Relaxed crystal structures

Tl7Bi5 (Cm), relaxed in r2SCAN+rVV10:
{"group": "Cm", "cell": {"a": 11.962, "b": 5.584, "c": 12.115, "beta": 112.06}, "sites": [["Tl", "2a", 0, 0, 0], ["Tl", "2a", 0.0397, 0, 0.7186], ["Tl", "2a", 0.1824, 0, 0.5347], ["Tl", "2a", 0.2566, 0, 0.2652], ["Tl", "2a", 0.4396, 0, 0.7867], ["Tl", "2a", 0.7501, 0, 0.7554], ["Tl", "2a", 0.8015, 0, 0.4637], ["Bi", "2a", 0.292, 0, 0.9701], ["Bi", "2a", 0.4996, 0, 0.5301], ["Bi", "2a", 0.535, 0, 0.203], ["Bi", "2a", 0.7038, 0, 0.0436], ["Bi", "2a", 0.95, 0, 0.2765]]}

RbNa2Bi (Fm-3m), relaxed in r2SCAN+rVV10:
{"group": "Fm-3m", "cell": {"a": 7.939}, "sites": [["Bi", "4a", 0, 0, 0], ["Rb", "4b", 0.5, 0.5, 0.5], ["Na", "8c", 0.25, 0.25, 0.25]]}

K3Na3Bi2 (P-4m2), relaxed in r2SCAN+rVV10:
{"group": "P-4m2", "cell": {"a": 5.634, "c": 8.048}, "sites": [["K", "1a", 0, 0, 0], ["Na", "1b", 0.5, 0.5, 0], ["Na", "1c", 0.5, 0.5, 0.5], ["Na", "1d", 0, 0, 0.5], ["Bi", "2g", 0, 0.5, 0.2629], ["K", "2g", 0, 0.5, 0.7374]]}

Rb3Na9Bi4 (Pm-3m), relaxed in r2SCAN+rVV10:
{"group": "Pm-3m", "cell": {"a": 7.857}, "sites": [["Bi", "1a", 0, 0, 0], ["Bi", "3c", 0, 0.5, 0.5], ["Rb", "3d", 0.5, 0, 0], ["Na", "1b", 0.5, 0.5, 0.5], ["Na", "8g", 0.2536, 0.2536, 0.2536]]}

RbK2Na9Bi4 (P4/mmm), relaxed in r2SCAN+rVV10:
{"group": "P4/mmm", "cell": {"a": 7.781, "c": 7.775}, "sites": [["Bi", "1a", 0, 0, 0], ["Bi", "1c", 0.5, 0.5, 0], ["Bi", "2e", 0, 0.5, 0.5], ["Rb", "1b", 0, 0, 0.5], ["K", "2f", 0, 0.5, 0], ["Na", "1d", 0.5, 0.5, 0.5], ["Na", "8r", 0.2533, 0.2533, 0.2513]]}

K3Na3Bi2 (P4/nmm), relaxed in r2SCAN+rVV10:
{"group": "P4/nmm", "origin": 2, "cell": {"a": 5.599, "c": 16.269}, "sites": [["K", "2a", 0.75, 0.25, 0], ["Na", "2b", 0.75, 0.25, 0.5], ["Na", "4f", 0.75, 0.25, 0.2627], ["Bi", "2c", 0.25, 0.25, 0.1451], ["K", "2c", 0.25, 0.25, 0.851], ["K", "2c", 0.25, 0.25, 0.3811], ["Bi", "2c", 0.25, 0.25, 0.6182]]}

K3Na3Bi2 (P-3m1), relaxed in r2SCAN+rVV10:
{"group": "P-3m1", "cell": {"a": 5.595, "c": 21.484}, "sites": [["Bi", "2d", "1/3", "2/3", 0.1116], ["Bi", "2d", "1/3", "2/3", 0.6296], ["Na", "2c", 0, 0, 0.1001], ["Na", "2c", 0, 0, 0.3704], ["Na", "2d", "1/3", "2/3", 0.964], ["K", "2d", "1/3", "2/3", 0.2851], ["K", "2d", "1/3", "2/3", 0.8038], ["K", "2d", "1/3", "2/3", 0.4558]]}
